Relaxed point defects in CdAl4As4S (Cm)

Each is one defect in a periodic cell, named by the atoms that it adds and removes. Nearby atoms may have rearranged, and its site needn't be the most stable one. Unless it was free, the lattice is the bulk crystal's, which may come from another functional.

One S vacancy (Al20As20Cd5S4, charge +2), relaxed in r2SCAN:
49
Lattice="-4.8127 0 8.6299 -6.6709 10.0596 -0.0297 -6.6709 -10.0596 -0.0297" pbc="T T T"
Cd -6.644 -6.059 -0.027
Cd -6.645 6.073 -0.025
Cd -6.518 -2.348 0.199
Cd -6.517 2.355 0.201
As -10.755 -4.057 0.393
As -4.007 -2.008 0.42
As -4.006 2.006 0.419
As -10.753 4.057 0.388
As -10.725 0.001 0.473
Al -10.233 -6.042 1.722
Al -10.284 -2.079 1.701
Al -3.58 -0.002 1.734
Al -10.282 2.08 1.697
Al -10.232 6.038 1.722
As -14.559 -0.001 2.19
As -7.882 -6.04 2.252
As -7.938 -2.018 2.287
As -7.938 2.02 2.29
As -7.883 6.04 2.254
Al -7.314 -8.074 3.46
Al -7.311 -4.046 3.506
Al -7.243 -0.002 3.455
Al -7.31 4.044 3.507
Al -7.317 8.069 3.46
As -4.876 -4.04 3.85
As -11.551 2.039 3.849
As -11.554 -2.041 3.852
As -4.834 -0.001 3.851
As -4.875 4.039 3.851
Al -10.6 -0.002 4.669
Al -10.91 -4.047 5.119
Al -4.289 -2.039 5.102
Al -4.29 2.035 5.101
Al -10.91 4.043 5.118
As -8.537 -8.007 5.614
As -8.419 -0.003 5.648
As -8.536 8.008 5.618
As -8.513 -4.045 5.651
As -8.513 4.044 5.652
Al -15.066 0.001 6.809
Al -14.501 -4.025 6.868
Al -7.809 -2.052 6.858
Al -7.809 2.049 6.857
Al -14.499 4.024 6.865
S -12.187 -4.011 7.054
S -5.501 -2.009 7.072
S -5.501 2.013 7.07
S -12.185 4.013 7.054
Cd -18.121 0.009 8.556

One S vacancy (Al20As20Cd5S4, charge -2), loosely relaxed in r2SCAN:
49
Lattice="-4.8127 0 8.6299 -6.6709 10.0596 -0.0297 -6.6709 -10.0596 -0.0297" pbc="T T T"
Cd -6.6 -6.013 0.023
Cd -13.34 0.012 -0.014
Cd -6.585 6.052 0.049
As -4.369 1.947 0.331
As -10.684 -4.049 0.398
As -4.059 -2.029 0.418
As -10.815 0.002 0.484
As -10.716 3.978 0.472
Al -10.168 -2.016 1.7
Al -3.621 0.018 1.689
Al -3.649 3.922 1.674
Al -10.256 6.042 1.718
Al -10.277 1.938 1.892
As -7.742 -1.98 1.962
As -7.864 2.002 2.184
As -7.934 -10.019 2.275
As -7.931 -6.068 2.257
As -7.901 6.071 2.295
Al -7.298 -3.954 3.388
Al -7.271 -0.034 3.389
Al -13.941 -1.969 3.501
Al -13.961 2.013 3.539
Al -7.323 4.003 3.465
As -11.485 -2.036 3.807
As -4.886 3.999 3.835
As -4.841 -4.015 3.894
As -4.838 -0.02 3.863
As -11.543 1.856 4.092
Al -10.935 -4.049 5.077
Al -4.312 2.01 5.14
Al -10.809 8.078 5.14
Al -10.97 4.003 5.154
Al -10.872 -0.3 5.499
As -8.501 -3.98 5.604
As -8.392 -0.018 5.582
As -8.529 4.039 5.634
As -8.59 -7.991 5.676
As -15.022 -1.846 5.738
Al -14.461 -3.995 6.823
Al -7.846 -5.991 6.891
Al -7.77 -1.994 6.888
Al -7.882 1.998 6.887
S -12.155 -4.083 7.035
S -5.438 -2.012 7.099
Al -14.269 0.32 7.1
S -5.552 2.026 7.114
S -12.204 4.098 7.1
Cd -11.317 -1.562 7.935
Cd -12.023 1.536 8.189

One S vacancy (Al20As20Cd5S4, charge -1, atomic moments summing to 0.4 μB), relaxed in r2SCAN:
49
Lattice="-4.8127 0 8.6299 -6.6709 10.0596 -0.0297 -6.6709 -10.0596 -0.0297" pbc="T T T"
Cd -6.606 -5.979 0.017
Cd -13.332 0.013 -0.038
Cd -6.598 6.008 0.028
As -4.314 1.964 0.348
As -10.702 -4.038 0.41
As -4.101 -2.009 0.4
As -10.798 0.002 0.483
As -10.722 3.996 0.452
Al -10.189 -2.011 1.731
Al -3.616 0.017 1.694
Al -3.644 3.948 1.696
Al -10.277 6.052 1.71
Al -10.265 1.967 1.841
As -7.774 -1.982 2.017
As -7.858 1.995 2.149
As -14.593 0.025 2.226
As -7.929 -6.067 2.251
As -7.912 6.071 2.272
Al -7.298 -3.976 3.402
Al -7.282 -0.023 3.399
Al -7.311 4.009 3.442
Al -13.949 -1.979 3.487
Al -13.963 2.006 3.511
As -4.85 -4.023 3.894
As -11.499 -2.013 3.863
As -4.845 -0.012 3.867
As -4.877 4.007 3.857
As -11.534 1.902 4.026
Al -10.929 -4.043 5.102
Al -4.289 2.004 5.149
Al -10.853 8.069 5.133
Al -10.949 4.008 5.152
Al -10.878 -0.163 5.416
As -8.494 -3.997 5.612
As -8.41 -0.011 5.603
As -8.505 4.034 5.625
As -8.544 -8.02 5.679
As -15.068 -1.898 5.704
Al -14.464 -4.003 6.839
Al -7.78 -2.005 6.884
Al -7.856 2.008 6.891
Al -14.502 4.052 6.86
Al -14.349 0.181 7.039
S -12.151 -3.994 7.064
S -5.455 -2.03 7.105
S -5.529 2.038 7.118
S -12.187 3.998 7.107
Cd -11.41 -1.527 8.083
Cd -11.846 1.494 8.225

One S vacancy (Al20As20Cd5S4, charge -3, atomic moments summing to 0.4 μB), relaxed in r2SCAN:
49
Lattice="-4.8127 0 8.6299 -6.6709 10.0596 -0.0297 -6.6709 -10.0596 -0.0297" pbc="T T T"
Cd -6.585 -6.045 0.04
Cd -13.334 0.008 -0.008
Cd -6.579 6.068 0.047
As -4.293 1.971 0.344
As -10.681 -4.028 0.42
As -4.168 -2.011 0.395
As -10.695 4 0.449
As -10.81 -0.003 0.482
Al -3.621 0.005 1.681
Al -3.626 3.94 1.686
Al -10.264 6.08 1.692
Al -10.21 -1.99 1.771
Al -10.247 1.962 1.839
As -7.784 -1.99 2.032
As -7.82 1.998 2.101
As -7.919 -6.069 2.275
As -14.611 0.018 2.251
As -7.903 6.067 2.291
Al -7.317 -3.958 3.421
Al -7.27 -0.01 3.389
Al -7.315 3.977 3.443
Al -13.943 -1.985 3.523
Al -13.952 2 3.541
As -4.872 4.005 3.84
As -4.855 -4.006 3.87
As -11.5 -1.962 3.909
As -4.835 -0.008 3.857
As -11.52 1.897 4.006
Al -10.954 -4.031 5.092
Al -4.244 2.009 5.139
Al -10.968 4.012 5.114
Al -10.845 8.071 5.129
As -8.52 -3.997 5.62
Al -10.907 -0.123 5.63
As -8.392 -0.006 5.575
As -8.531 4.019 5.62
As -15.078 -1.891 5.73
As -15.188 1.976 5.693
Al -14.483 -4.017 6.822
Al -14.502 4.04 6.842
Al -7.816 -1.986 6.891
Al -7.851 1.99 6.882
S -12.188 -4.17 7.029
S -5.475 -2.008 7.099
S -5.519 2.015 7.102
S -12.194 4.162 7.06
Al -14.122 0.141 7.165
Cd -11.577 -1.575 7.949
Cd -11.882 1.56 8.024

One As vacancy (Al20As19Cd5S5, charge +3), relaxed in r2SCAN:
49
Lattice="-4.8127 0 8.6299 -6.6709 10.0596 -0.0297 -6.6709 -10.0596 -0.0297" pbc="T T T"
Cd -6.666 -6.043 0.001
Cd -6.677 6.061 0.005
As -10.783 -4.063 0.345
As -4.03 -1.991 0.419
As -4.034 1.991 0.417
As -10.775 4.061 0.351
Al -10.288 -6.068 1.703
Al -3.582 0 1.75
Al -10.287 6.067 1.707
Al -10.149 -2.491 2.005
Al -10.155 2.485 2.008
As -7.931 -5.995 2.233
As -7.857 -1.974 2.194
As -7.867 1.969 2.196
As -7.932 5.997 2.241
As -14.538 0.004 2.296
Al -7.305 -7.97 3.457
Al -7.295 -4.01 3.478
Al -7.312 -0.003 3.51
Al -7.296 4.005 3.477
Al -7.303 7.974 3.459
As -4.872 -0.001 3.846
As -4.873 -4.018 3.86
As -11.552 -2.028 3.9
As -11.555 2.033 3.901
As -4.872 4.018 3.858
Al -10.926 -4.074 5.143
Al -4.275 -2 5.092
Al -10.847 0 5.097
Al -4.279 1.998 5.091
Al -10.925 4.075 5.146
As -8.536 -7.99 5.639
As -8.512 -4.038 5.625
As -8.511 4.037 5.626
As -8.532 7.991 5.642
As -8.478 0.001 5.654
Al -14.256 0.001 6.27
Al -14.442 -4.056 6.846
Al -14.442 4.053 6.846
Al -7.844 -2.042 6.852
Al -7.841 2.042 6.852
S -12.15 0 7.033
S -12.162 -4.039 7.082
S -5.511 -2.042 7.055
S -5.508 2.049 7.055
S -12.163 4.044 7.084
Cd -5.345 0.005 8.548
Cd -11.381 -2.044 8.571
Cd -11.385 2.062 8.575

One As vacancy (Al20As19Cd5S5, charge -3), loosely relaxed in r2SCAN:
49
Lattice="-4.8127 0 8.6299 -6.6709 10.0596 -0.0297 -6.6709 -10.0596 -0.0297" pbc="T T T"
Cd -6.526 1.994 -0.007
Cd -6.578 6.049 0.009
Cd -6.652 -1.947 0.105
As -3.949 1.853 0.118
As -10.669 -4.028 0.398
As -10.768 -0.001 0.427
As -10.717 4.036 0.41
As -4.072 -2.053 0.474
Al -3.591 3.892 1.583
Al -3.622 0.015 1.711
Al -10.235 2.018 1.729
Al -10.235 -1.99 1.771
Al -10.253 6.041 1.755
As -7.918 -5.995 2.205
As -14.576 0.024 2.196
As -7.861 2.057 2.2
As -7.868 6.069 2.283
As -7.902 -1.843 2.424
Al -7.3 -8.009 3.447
Al -7.351 -3.967 3.507
Al -13.937 -1.955 3.479
Al -7.323 4.028 3.534
Al -7.331 0.258 3.815
As -11.567 2.042 3.821
As -4.826 4.018 3.797
As -4.892 -4.003 3.885
As -11.488 -1.913 3.913
As -4.828 0.049 3.868
Al -10.876 -8.022 5.139
Al -10.91 -4.002 5.082
Al -4.271 -1.977 5.143
Al -10.881 4.041 5.089
Al -10.78 0.161 5.287
As -15.127 2.057 5.614
As -8.506 -3.9 5.696
As -8.513 3.79 5.686
As -8.52 8.021 5.65
Al -8.406 0.78 6.149
Al -7.853 5.906 6.809
Al -7.799 -5.962 6.879
Al -7.853 -1.684 6.885
Al -14.545 0.002 6.868
S -12.193 -4.014 7.043
S -5.471 2.011 7.023
S -5.47 -2.035 7.119
S -12.277 -0.012 7.116
S -12.156 4.043 7.059
Cd -11.468 -9.969 8.546
Cd -11.433 -6.109 8.542

One As vacancy (Al20As19Cd5S5, charge +1), relaxed in r2SCAN:
49
Lattice="-4.8127 0 8.6299 -6.6709 10.0596 -0.0297 -6.6709 -10.0596 -0.0297" pbc="T T T"
Cd -12.336 0.092 0.092
As -10.818 -4.048 0.337
As -10.785 4.034 0.348
As -4.063 -2.01 0.401
As -4.064 2.007 0.398
Al -10.294 -6.057 1.7
Al -3.481 -0.001 1.67
Al -10.303 6.05 1.708
Al -10.293 2.181 1.797
Al -10.214 -2.358 1.931
As -14.374 0.009 2.013
As -7.931 -6.041 2.229
As -7.884 -1.988 2.199
As -7.939 1.97 2.181
As -7.951 6.044 2.25
Al -7.336 -8.084 3.437
Al -7.342 8.099 3.441
Al -7.33 -4.041 3.469
Al -7.303 0.005 3.485
Al -7.355 4.022 3.458
As -4.83 0.002 3.796
As -4.911 4.018 3.848
As -4.899 -4.018 3.86
As -11.587 -2.008 3.903
As -11.58 2.006 3.868
Al -10.949 -4.06 5.13
Al -4.309 -2 5.132
Al -4.311 2.008 5.123
Al -10.936 4.05 5.115
Al -10.971 0.009 5.172
As -8.559 -8.04 5.605
As -8.518 -4.004 5.636
As -8.525 0.003 5.643
As -8.514 4.007 5.636
As -8.561 8.06 5.624
Al -7.835 -6.037 6.828
Al -7.835 6.045 6.83
Al -7.769 -1.991 6.877
Al -14.722 0.025 6.888
Al -7.771 1.997 6.874
S -12.204 -4.031 7.069
S -5.453 -1.891 7.121
S -12.344 0.01 7.099
S -5.463 1.917 7.107
S -12.197 4.038 7.054
Cd -11.508 -6.095 8.576
Cd -11.42 -1.987 8.553
Cd -11.425 2.017 8.571
Cd -11.547 6.111 8.587

One As vacancy (Al20As19Cd5S5, charge -1), relaxed in r2SCAN:
49
Lattice="-4.8127 0 8.6299 -6.6709 10.0596 -0.0297 -6.6709 -10.0596 -0.0297" pbc="T T T"
Cd -6.683 -6.001 -0.026
As -10.72 -4.066 0.306
As -3.996 -1.974 0.404
As -4.107 2.023 0.393
As -10.784 4.172 0.407
Cd -12.505 0.63 0.509
Al -10.087 -1.837 1.163
Al -10.273 -6.044 1.698
Al -3.551 0.037 1.712
Al -10.568 2.089 1.665
Al -10.24 6.117 1.742
As -8.125 1.915 2.116
As -7.873 -2.042 2.178
As -14.52 0.008 2.179
As -7.923 -6.124 2.303
As -7.876 6.034 2.254
Al -13.926 -1.984 3.441
Al -7.33 -0.014 3.414
Al -7.379 3.933 3.391
Al -7.334 -4.06 3.456
As -11.451 -1.944 3.587
Al -14.057 1.915 3.632
As -4.874 0.023 3.831
As -4.911 3.965 3.839
As -4.893 -4.01 3.872
As -11.605 2.036 3.933
Al -10.943 -3.982 4.952
Al -4.297 -1.999 5.148
Al -10.946 -0.04 5.066
Al -10.965 4.045 5.143
Al -4.266 1.987 5.206
As -8.531 -4.043 5.618
As -8.51 -0.039 5.603
As -8.528 3.946 5.579
As -8.534 8.011 5.611
As -15.221 1.825 5.874
Al -7.843 5.972 6.77
Al -7.883 -6.067 6.889
S -12.185 -4.003 6.943
Al -7.748 -2.026 6.85
Al -7.817 1.965 6.859
S -5.459 -1.901 7.118
S -12.192 -0.085 7.054
S -5.517 1.977 7.143
S -12.223 4.057 7.087
Al -14.562 -0.358 7.297
Cd -11.349 -2.043 8.576
Cd -11.486 1.975 8.578
Cd -11.449 6.135 8.587

One As vacancy (Al20As19Cd5S5, charge -2, atomic moments summing to 0.4 μB), loosely relaxed in r2SCAN:
49
Lattice="-4.8127 0 8.6299 -6.6709 10.0596 -0.0297 -6.6709 -10.0596 -0.0297" pbc="T T T"
Cd -6.676 -6.111 -0.023
As -10.736 -4.104 0.331
As -4.03 -1.96 0.387
As -4.086 2.008 0.378
As -10.779 4.19 0.379
Cd -12.136 0.249 0.75
Al -10.325 -1.843 1.239
Al -10.521 2.119 1.639
Al -10.272 -6.069 1.697
Al -3.505 0.031 1.694
Al -10.251 6.13 1.716
As -7.995 -1.996 2.14
As -14.463 0.006 2.149
As -8.079 1.963 2.118
As -7.924 -6.105 2.289
As -7.892 6.059 2.259
Al -7.376 -4.011 3.417
Al -7.33 -0.002 3.382
Al -7.365 3.963 3.394
Al -13.96 -1.969 3.484
Al -14.029 1.937 3.59
As -11.496 -2 3.704
As -4.92 -3.996 3.841
As -4.863 0.013 3.797
As -4.907 3.98 3.846
As -11.575 2.055 3.924
Al -10.974 -4 5.036
Al -4.301 -2.002 5.134
Al -10.924 -0.032 5.064
Al -10.976 4.061 5.134
Al -4.274 1.987 5.183
As -8.542 -4.03 5.603
As -8.489 -0.018 5.58
As -8.533 3.975 5.574
As -8.554 8.033 5.643
As -15.217 1.87 5.793
Al -7.77 -2.018 6.832
Al -7.788 1.984 6.838
Al -7.86 5.988 6.8
Al -7.882 -6.054 6.858
S -12.207 -4.05 7.012
S -12.153 -0.052 7.028
S -5.49 -1.935 7.086
S -5.508 1.934 7.117
S -12.227 4.073 7.082
Al -14.564 -0.253 7.292
Cd -11.403 -2.023 8.584
Cd -11.469 1.981 8.56
Cd -11.451 6.151 8.599

One As vacancy (Al20As19Cd5S5, charge -4, atomic moments summing to 0.4 μB), loosely relaxed in r2SCAN:
49
Lattice="-4.8127 0 8.6299 -6.6709 10.0596 -0.0297 -6.6709 -10.0596 -0.0297" pbc="T T T"
Cd -6.523 1.984 0.019
Cd -6.594 6.077 -0.015
Cd -6.643 -1.946 0.074
As -3.942 1.928 0.194
As -10.685 -4.032 0.401
As -4.055 -2.019 0.419
As -10.762 0.003 0.415
As -10.697 4.038 0.409
Al -3.649 0.037 1.72
Al -10.223 2.018 1.738
Al -3.603 3.909 1.653
Al -10.259 6.073 1.726
Al -10.24 -2.002 1.754
As -7.919 -10.04 2.224
As -7.902 -6.002 2.222
As -7.858 2.001 2.242
As -7.878 6.056 2.272
As -7.902 -1.884 2.377
Al -7.266 -8.025 3.452
Al -7.347 -3.978 3.506
Al -13.946 -1.968 3.466
Al -7.342 4.01 3.539
As -11.532 2.003 3.841
As -4.852 4.023 3.843
As -4.883 -4.004 3.879
As -11.508 -1.939 3.888
As -4.877 0.041 3.878
Al -7.438 0.144 3.897
Al -10.883 -8.036 5.148
Al -10.918 -4.008 5.087
Al -4.278 -1.97 5.149
Al -10.874 4.03 5.087
Al -10.632 0.069 5.264
As -15.122 2.042 5.603
As -8.513 -3.921 5.687
As -8.508 3.832 5.701
As -8.518 8.042 5.65
Al -8.383 0.884 6.2
Al -7.945 -1.606 6.734
Al -7.861 5.935 6.807
Al -7.804 -5.974 6.861
Al -14.505 0.005 6.863
S -12.192 -4.004 7.047
S -5.517 -2.023 7.092
S -12.232 -0.006 7.081
S -5.416 2.043 7.063
S -12.159 4.038 7.054
Cd -11.476 -9.991 8.539
Cd -11.413 -6.079 8.562

One Cd vacancy (Al20As20Cd4S5, charge -2), relaxed in r2SCAN:
49
Lattice="-4.8127 0 8.6299 -6.6709 10.0596 -0.0297 -6.6709 -10.0596 -0.0297" pbc="T T T"
Cd -6.606 -2 0.004
Cd -6.604 2.019 -0.001
Cd -6.628 6.165 -0.026
As -10.725 -4.007 0.399
As -4.043 -2.009 0.423
As -10.988 0.001 0.373
As -4.043 2.007 0.423
As -10.724 4.006 0.399
Al -10.25 -6.032 1.703
Al -10.292 -1.924 1.672
Al -10.292 1.924 1.673
Al -10.251 6.028 1.701
Al -3.454 -0.001 1.756
As -14.41 0.003 2.012
As -7.921 -2.008 2.247
As -7.921 2.009 2.243
As -7.891 -6.055 2.256
As -7.893 6.057 2.258
Al -13.999 -1.917 3.424
Al -13.995 1.919 3.423
Al -7.31 -4.031 3.478
Al -7.274 -0.001 3.475
Al -7.31 4.029 3.476
As -11.54 -2.009 3.848
As -4.829 -0.001 3.848
As -11.538 2.009 3.85
As -4.865 -4.02 3.864
As -4.866 4.013 3.866
Al -10.944 -4.024 5.104
Al -10.933 -0.001 5.121
Al -10.939 4.02 5.107
Al -4.286 -2.008 5.175
Al -4.282 2.001 5.181
As -8.511 -8.064 5.635
As -8.521 -4.026 5.643
As -8.502 0 5.636
As -8.515 4.021 5.644
As -8.517 8.064 5.639
Al -14.505 -4.008 6.833
Al -14.502 4.007 6.834
Al -7.774 -2.016 6.869
Al -14.562 0 6.944
Al -7.766 2.011 6.873
S -12.179 -4.037 7.071
S -5.511 -1.964 7.087
S -12.196 0.002 7.079
S -5.501 1.957 7.1
S -12.178 4.043 7.072
Cd -11.441 -6.143 8.597

One Cd vacancy (Al20As20Cd4S5, charge -1, atomic moments summing to 0.5 μB), loosely relaxed in r2SCAN:
49
Lattice="-4.8127 0 8.6299 -6.6709 10.0596 -0.0297 -6.6709 -10.0596 -0.0297" pbc="T T T"
Cd -6.598 -2.006 -0.012
Cd -6.606 2.023 -0.016
As -10.744 -4.024 0.395
As -4.034 -2.014 0.401
As -4.042 2.014 0.402
As -10.747 4.026 0.394
As -10.873 0.002 0.48
Al -10.259 -6.041 1.706
Al -10.307 -2.014 1.74
Al -3.45 0.001 1.678
Al -10.316 2.019 1.742
Al -10.258 6.037 1.704
As -14.367 0.002 2.051
As -7.898 -6.052 2.242
As -7.913 -2.001 2.228
As -7.921 1.998 2.225
As -7.898 6.052 2.245
Al -13.975 -1.961 3.435
Al -13.975 1.961 3.435
Al -7.319 -4.036 3.469
Al -7.275 -0.001 3.465
Al -7.321 4.032 3.469
As -4.798 -0.001 3.802
As -4.877 -4.019 3.857
As -11.539 -2.023 3.891
As -11.54 2.026 3.897
As -4.879 4.012 3.861
Al -10.936 -4.048 5.123
Al -10.941 -0.002 5.149
Al -10.934 4.047 5.13
Al -4.296 -2.008 5.15
Al -4.297 1.999 5.159
As -8.528 -8.051 5.631
As -8.513 -4.032 5.638
As -8.5 -0.001 5.63
As -8.509 4.027 5.64
As -8.53 8.052 5.63
Al -14.494 -4.013 6.84
Al -14.497 4.013 6.84
Al -7.762 -2.017 6.851
Al -14.608 0 6.889
Al -7.759 2.012 6.857
S -12.177 -4.043 7.078
S -5.497 -1.943 7.077
S -12.242 0 7.099
S -5.493 1.935 7.091
S -12.179 4.05 7.082
Cd -11.46 -6.151 8.583
Cd -11.456 6.172 8.59

One Al vacancy (Al19As20Cd5S5, charge -3), relaxed in r2SCAN:
49
Lattice="-4.8127 0 8.6299 -6.6709 10.0596 -0.0297 -6.6709 -10.0596 -0.0297" pbc="T T T"
Cd -6.606 -5.976 -0.001
Cd -13.308 0.01 -0.022
Cd -6.606 6.004 -0.002
As -10.707 -4.021 0.377
As -4.08 -2.008 0.391
As -10.765 -0.003 0.449
As -4.076 2.01 0.393
As -10.708 4.014 0.382
Al -10.281 -6.048 1.694
Al -3.58 -0.001 1.723
Al -10.285 6.045 1.691
Al -10.33 -2.03 1.81
Al -10.328 2.019 1.814
As -7.922 -6.036 2.25
As -7.916 -1.991 2.246
As -14.574 -0.001 2.246
As -7.913 1.991 2.242
As -7.926 6.034 2.246
Al -7.321 -4.003 3.475
Al -13.864 -2.034 3.457
Al -13.858 2.025 3.46
Al -7.32 3.999 3.472
Al -7.346 -0.001 3.586
As -4.871 -4.008 3.87
As -11.501 -1.887 3.922
As -4.863 0.001 3.852
As -11.494 1.879 3.933
As -4.872 4.006 3.87
Al -10.966 -3.95 5.012
Al -10.963 3.948 5.016
Al -4.239 -2.003 5.136
Al -4.236 2.002 5.135
As -8.528 -3.993 5.638
As -15.167 -1.995 5.605
As -8.623 0.007 5.633
As -15.166 1.997 5.606
As -8.523 3.996 5.639
Al -7.825 -6.022 6.839
Al -7.813 -1.91 6.815
Al -7.805 1.917 6.82
Al -7.823 6.024 6.837
Al -14.457 0.001 6.93
S -12.178 -4.023 7.029
S -12.235 0.009 7.043
S -12.178 4.033 7.03
S -5.478 -2.039 7.101
S -5.472 2.048 7.102
Cd -11.496 -1.873 8.567
Cd -11.493 1.903 8.562

One Al vacancy (Al19As20Cd5S5, charge -2, atomic moments summing to 0.5 μB), relaxed in r2SCAN:
49
Lattice="-4.8127 0 8.6299 -6.6709 10.0596 -0.0297 -6.6709 -10.0596 -0.0297" pbc="T T T"
Cd -6.594 -6.003 0.004
Cd -13.314 0.011 -0.03
Cd -6.613 6.007 -0.014
As -10.715 -4.014 0.388
As -4.067 -2 0.399
As -10.768 0.045 0.434
As -4.094 2.015 0.388
As -10.692 4.035 0.398
Al -10.274 -6.046 1.691
Al -10.239 -1.973 1.713
Al -3.6 0.014 1.722
Al -10.278 6.067 1.709
Al -10.317 2.044 1.824
As -7.919 -6.03 2.244
As -7.874 -1.979 2.248
As -7.901 2.005 2.237
As -7.919 -10.015 2.261
As -7.894 6.054 2.261
Al -7.311 -4.007 3.469
Al -13.994 -1.959 3.479
Al -13.866 2.048 3.469
Al -7.318 4.009 3.488
Al -7.336 0.017 3.585
As -11.56 -2.079 3.785
As -4.866 -4.022 3.881
As -4.862 0.008 3.858
As -11.503 1.85 3.929
As -4.868 4.014 3.866
Al -10.964 3.925 5.027
Al -10.909 -4.022 5.107
Al -4.258 -2.004 5.139
Al -4.239 2.003 5.147
As -8.499 -8.052 5.64
As -15.192 -1.987 5.644
As -8.653 -0.024 5.612
As -8.533 3.991 5.649
As -8.49 -3.997 5.654
Al -7.806 -1.909 6.827
Al -7.839 1.908 6.814
Al -14.482 4.027 6.828
Al -7.821 6.021 6.844
Al -14.451 0.02 6.923
S -12.227 -0.023 7.004
S -12.167 4.024 7.039
S -12.175 -4.025 7.055
S -5.48 -2.034 7.108
S -5.499 2.038 7.097
Cd -11.501 1.879 8.543
Cd -11.472 -1.867 8.563

One interstitial S atom (Al20As20Cd5S6, charge -2), relaxed in r2SCAN:
51
Lattice="-4.8127 0 8.6299 -6.6709 10.0596 -0.0297 -6.6709 -10.0596 -0.0297" pbc="T T T"
Cd -6.571 -1.867 0.022
Cd -13.245 -0.095 -0.039
Cd -6.48 -5.768 0.291
As -10.766 -4.011 0.369
As -4.011 -2.013 0.425
As -10.69 -0.012 0.395
As -4.074 1.981 0.389
As -10.517 4.054 0.592
Al -10.273 -2.03 1.741
Al -3.574 -0.005 1.746
Al -3.626 4.015 1.65
Al -10.195 1.98 1.752
Al -10.156 6.081 1.779
As -7.89 -2.015 2.236
As -14.536 -0.031 2.193
As -7.959 -6.043 2.321
As -7.854 1.96 2.254
As -7.824 6.078 2.263
Al -13.903 1.958 3.418
Al -7.316 4.011 3.447
Al -7.264 -4.006 3.485
Al -13.903 -2.002 3.478
Al -7.256 -0.034 3.5
As -4.908 3.991 3.705
As -11.49 1.985 3.839
As -11.5 6.027 3.842
As -11.502 -2.125 3.891
As -4.831 0.027 3.865
Al -4.274 -1.992 5.107
Al -10.959 -0.077 5.069
Al -10.924 4.007 5.14
Al -10.929 -7.956 5.208
Al -10.905 -4.253 5.272
As -15.083 1.87 5.52
As -8.425 -3.932 5.6
As -8.577 -0.038 5.591
As -8.492 4.014 5.646
As -8.546 8.041 5.606
S -10.509 -6.144 6.611
Al -8.16 -6.069 6.833
Al -14.534 -3.985 6.832
Al -14.456 -0.053 6.825
Al -7.881 1.929 6.829
Al -7.78 -1.981 6.856
S -5.71 1.532 6.98
S -12.257 4.001 7.013
S -12.322 -3.69 7.093
S -5.478 -2.092 7.081
S -12.152 0.047 7.05
Cd -11.449 2.1 8.59
Cd -11.471 5.926 8.571

One interstitial S atom (Al20As20Cd5S6, charge -1, atomic moments summing to 0.6 μB), relaxed in r2SCAN:
51
Lattice="-4.8127 0 8.6299 -6.6709 10.0596 -0.0297 -6.6709 -10.0596 -0.0297" pbc="T T T"
Cd -6.602 -1.914 -0.01
Cd -13.268 -0.087 -0.049
Cd -6.734 -5.96 0.13
As -10.762 -4.031 0.403
As -4.042 -1.992 0.41
As -10.707 -0.045 0.375
As -4.082 1.988 0.431
As -10.505 4.015 0.498
Al -10.286 -6.052 1.683
Al -10.279 -2.04 1.748
Al -10.228 1.93 1.728
Al -10.229 6.094 1.733
Al -3.597 -0.003 1.778
As -7.896 -1.986 2.218
As -7.874 1.995 2.235
As -7.877 6.015 2.235
As -7.884 9.994 2.216
As -7.926 -6.051 2.344
Al -7.242 -3.967 3.449
Al -13.904 1.915 3.408
Al -13.94 -2.045 3.465
Al -7.273 -0.009 3.493
Al -7.316 4.004 3.48
As -11.494 1.974 3.823
As -4.89 4.003 3.803
As -4.827 -4.021 3.855
As -11.522 -2.125 3.892
As -4.852 0.063 3.914
Al -4.279 -1.982 5.106
Al -10.951 -0.073 5.069
Al -10.921 4.006 5.097
Al -10.888 -7.951 5.279
Al -10.872 -4.184 5.293
As -15.047 1.862 5.527
As -8.374 -3.899 5.572
As -8.559 -0.019 5.6
As -8.516 4.008 5.65
As -8.555 8.033 5.605
S -10.309 -6.065 6.654
Al -7.952 -6.05 6.763
Al -14.441 -0.071 6.821
Al -7.768 -1.963 6.857
Al -7.908 1.945 6.86
Al -7.909 6.064 6.867
S -12.143 0.031 7.048
S -12.204 4.008 7.009
S -12.355 -3.779 7.102
S -5.471 -2.063 7.085
S -5.692 1.74 7.114
Cd -11.443 2.074 8.587
Cd -11.453 5.958 8.582

One interstitial As atom (Al20As21Cd5S5, charge +1), loosely relaxed in r2SCAN:
51
Lattice="-4.8127 0 8.6299 -6.6709 10.0596 -0.0297 -6.6709 -10.0596 -0.0297" pbc="T T T"
Cd -6.561 -6.057 0.038
Cd -13.243 -0.025 0.002
Cd -6.572 -2.05 0.081
Cd -6.572 5.931 0.07
As -10.661 -0.022 0.403
As -10.648 4.002 0.382
As -10.676 -4.065 0.492
As -4.022 -2.022 0.466
As -3.928 1.963 0.696
As -6.156 2.958 1.024
Al -10.226 -2.035 1.731
Al -10.169 1.994 1.678
Al -10.211 6.023 1.698
Al -10.157 -6.014 1.895
Al -3.548 -0.12 1.91
As -7.794 -6.031 2.318
As -7.88 -2.002 2.299
As -14.519 -0.027 2.263
As -7.882 5.985 2.323
As -7.832 1.989 2.53
Al -7.269 -4.01 3.528
Al -13.917 1.988 3.482
Al -7.296 8.012 3.516
Al -7.223 -0.094 3.625
Al -7.272 4.057 3.701
As -4.833 -3.97 3.799
As -11.538 -2.065 3.803
As -11.453 1.987 3.823
As -11.493 -6.031 3.996
As -4.819 -0.037 4.008
Al -10.869 -0.082 5.003
Al -10.898 4.084 4.971
Al -10.943 -3.983 5.184
Al -10.92 7.98 5.187
Al -4.268 1.997 5.253
As -8.555 -3.941 5.64
As -15.167 1.984 5.631
As -8.509 -0.012 5.725
As -8.526 7.949 5.665
As -8.563 4.031 5.789
S -12.326 4.343 6.727
Al -7.931 -5.974 6.786
Al -14.576 -0.093 6.798
Al -7.779 -2.016 6.935
S -12.247 -0.299 6.864
Al -14.469 -4.042 6.952
Al -7.886 2.002 6.975
S -12.159 -4.037 7.149
S -5.474 -2.06 7.176
S -5.555 1.989 7.193
Cd -12.02 1.977 7.636
